Relaxed structures: Ba0.5Sr0.5ZrO3/LaScO3 on Ba0.5Sr0.5Zr0.5Sn0.5O3(001)

Each layer is strained to the substrate's lattice, and an alloy is one ordered cell. In a superlattice, the layers' middles were held while the interfaces relaxed.

Bulk Ba0.5Sr0.5ZrO3, strained in its (001) plane, started from a⁻a⁻c⁺ tilts (Ba0.5Sr0.5ZrO3), relaxed in r2SCAN:
{"group": "P2_1/m", "cell": {"a": 5.831, "b": 8.373, "c": 5.831, "beta": 90.0}, "sites": [["Ba", "2e", 0.4924, 0.25, 0.0075], ["O", "2e", 0.0281, 0.75, 0.0438], ["O", "2e", 0.4563, 0.75, 0.4718], ["O", "4f", 0.218, 0.0357, 0.282], ["O", "4f", 0.2771, 0.5001, 0.7771], ["Sr", "2e", 0.0092, 0.75, 0.4909], ["Zr", "2a", 0, 0, 0], ["Zr", "2d", 0.5, 0, 0.5]]}

Bulk Ba0.5Sr0.5ZrO3, strained in its (001) plane, started from a⁻a⁻c⁻ tilts (Ba0.5Sr0.5ZrO3), relaxed in r2SCAN:
{"group": "P2/c", "cell": {"a": 5.831, "b": 5.831, "c": 8.409, "beta": 90.16}, "sites": [["Ba", "2e", 0, 0.4998, 0.75], ["O", "2e", 0, 0.0188, 0.75], ["O", "2f", 0.5, 0.4715, 0.75], ["O", "4g", 0.2126, 0.2875, 0.0094], ["O", "4g", 0.2941, 0.206, 0.4884], ["Sr", "2f", 0.5, 0.0067, 0.75], ["Zr", "2a", 0, 0, 0], ["Zr", "2b", 0.5, 0.5, 0]]}

A superlattice of the two layers (5 Ba, 13 La, 72 O, 13 Sc, 6 Sr and 11 Zr atoms), relaxed in r2SCAN:
120
Lattice="5.831 0 0 0 5.831 0 0 0 48.9966" pbc="T T T"
Zr 5.812 0.008 0.038
Sc 2.967 2.935 0.037
O 4.165 1.208 0.152
O 4.69 4.089 0.317
O 0.259 0.176 2.1
O 2.562 2.855 2.099
Ba 2.947 5.746 2.091
Sr 0 2.802 2.164
O 4.535 4.195 3.902
O 4.227 1.311 4.09
Zr 2.888 2.906 4.166
Zr 5.826 5.809 4.204
O 1.591 4.515 4.284
O 1.265 1.627 4.494
Ba 2.875 0.045 6.28
O 3.185 3.047 6.281
Sr 5.778 2.971 6.285
O 5.633 5.596 6.286
O 1.271 1.644 8.074
Zr 0 0 8.373
O 4.215 1.3 8.372
Zr 2.916 2.916 8.373
O 1.616 4.531 8.373
O 4.56 4.187 8.671
O 0.164 0.256 10.466
O 2.661 2.751 10.466
Sr 0.053 2.863 10.466
Ba 2.96 5.787 10.466
O 4.56 4.187 12.26
Zr 0 0 12.559
O 4.215 1.3 12.56
Zr 2.916 2.916 12.559
O 1.616 4.531 12.558
O 1.271 1.644 12.858
Ba 2.871 0.044 14.652
Sr 5.778 2.968 14.652
O 3.17 3.08 14.652
O 5.667 5.575 14.652
O 1.272 1.634 16.455
O 1.61 4.527 16.677
O 4.235 1.323 16.834
Zr 2.893 2.917 16.751
Zr 0 5.808 16.752
O 4.543 4.192 17.037
O 0.254 0.171 18.847
Sr 5.828 2.79 18.783
Ba 2.948 5.771 18.846
O 2.568 2.857 18.856
O 4.647 4.134 20.585
O 4.212 1.265 20.748
Zr 0 0.012 20.962
Zr 2.97 2.948 20.955
O 1.34 1.608 21.295
O 1.724 4.61 21.287
O 3.388 2.768 22.965
Sr 0.057 3.095 23.041
O 5.309 5.68 22.963
La 2.898 0.265 23.093
O 1.294 1.651 24.627
O 1.776 4.669 24.627
Sc 2.916 2.925 25.012
Sc 0.045 5.812 25.011
O 4.148 1.192 25.361
O 4.64 4.118 25.43
O 0.588 0.189 27.013
La 5.792 2.67 26.999
O 2.337 3.119 27.01
La 2.976 5.594 26.989
O 4.126 1.194 28.576
O 4.641 4.101 28.593
Sc 2.924 2.919 29.008
Sc 0.006 5.83 29.008
O 1.209 1.724 29.427
O 1.721 4.64 29.431
La 2.868 0.246 31.009
O 3.508 2.713 31.011
La 0.052 3.161 31.006
O 5.244 5.632 31.011
O 1.202 1.725 32.597
O 1.714 4.64 32.597
Sc 0 0 33.014
Sc 2.916 2.916 33.014
O 4.117 1.191 33.431
O 4.629 4.106 33.431
O 0.589 0.2 35.012
La 5.783 2.67 35.012
O 2.327 3.116 35.012
La 2.963 5.586 35.012
O 4.117 1.191 36.593
O 4.629 4.106 36.593
Sc 0 0 37.01
Sc 2.916 2.916 37.01
O 1.202 1.725 37.427
O 1.714 4.64 37.427
La 2.868 0.245 39.007
O 3.504 2.715 39.007
La 0.048 3.161 39.007
O 5.242 5.631 39.007
O 1.204 1.724 40.588
O 1.715 4.641 40.589
Sc 0.002 0.001 41.001
Sc 2.917 2.917 41.004
O 4.123 1.194 41.429
O 4.63 4.109 41.425
O 0.593 0.203 43
La 5.786 2.669 43.001
O 2.326 3.115 43
La 2.97 5.585 43.005
O 4.113 1.178 44.614
O 4.64 4.1 44.581
Sc 2.91 2.925 45.003
Sc 0.018 5.815 44.985
O 1.2 1.722 45.427
O 1.727 4.651 45.403
La 2.885 0.265 46.989
O 3.478 2.766 46.985
La 0.029 3.119 47.024
O 5.289 5.614 46.992
O 1.277 1.632 48.58
O 1.68 4.592 48.617
